Relaxed surfaces of MoGaB (Cmcm)

Miller indices refer to the conventional cell with roughly a = 3.2 Å, b = 13.8 Å, c = 3.1 Å. A slab's termination, or an adsorbate's site, needn't be the most stable one. Unless it was free, the lattice is the bulk crystal's, which may come from another functional.

A (010) slab (4 B, 4 Ga and 4 Mo atoms), relaxed in r2SCAN:
12
Lattice="3.132 0 0 0 3.2306 0 0 0 26.9978" pbc="T T F"
Ga 0.783 0 7.242
Mo 2.349 1.615 8.844
B 0.783 0 9.593
B 2.349 0 10.503
Mo 0.783 1.615 11.285
Ga 2.349 0 12.825
Ga 0.783 1.615 14.173
Mo 2.349 0 15.713
B 0.783 1.615 16.495
B 2.349 1.615 17.405
Mo 0.783 0 18.154
Ga 2.349 1.615 19.755

A (170) slab (14 B, 14 Ga and 14 Mo atoms), relaxed in r2SCAN:
42
Lattice="3.132 0 0 0 13.2349 0 0 0 26.0284" pbc="T T F"
Ga 2.349 7.529 7.359
B 2.349 3.748 7.69
B 0.783 3.113 7.848
Mo 0.783 5.433 7.912
Mo 2.349 1.541 8.204
Ga 0.783 12.483 8.256
Ga 2.349 10.29 8.74
B 2.349 6.372 9.372
Mo 0.783 8.111 9.564
Mo 2.349 4.146 9.942
B 0.783 5.856 10.139
Ga 0.783 1.929 10.251
Ga 2.349 13.004 10.481
B 2.349 9.11 10.975
Mo 0.783 10.842 11.12
Mo 2.349 6.854 11.608
B 0.783 8.64 11.791
Ga 0.783 4.632 12.049
Ga 2.349 2.536 12.25
B 2.349 11.837 12.615
Mo 0.783 0.361 12.766
Mo 2.349 9.613 13.263
B 0.783 11.372 13.414
Ga 0.783 7.439 13.779
Ga 2.349 5.343 13.979
B 2.349 1.335 14.238
Mo 0.783 3.121 14.421
Mo 2.349 12.367 14.909
B 0.783 0.864 15.053
Ga 0.783 10.205 15.548
Ga 2.349 8.045 15.778
B 2.349 4.119 15.889
Mo 0.783 5.829 16.086
Mo 2.349 1.864 16.464
B 0.783 3.603 16.656
Ga 0.783 12.92 17.289
Mo 0.783 8.434 17.825
Ga 2.349 10.726 17.773
Mo 2.349 4.541 18.116
B 2.349 6.861 18.18
B 0.783 6.227 18.339
Ga 0.783 2.446 18.669
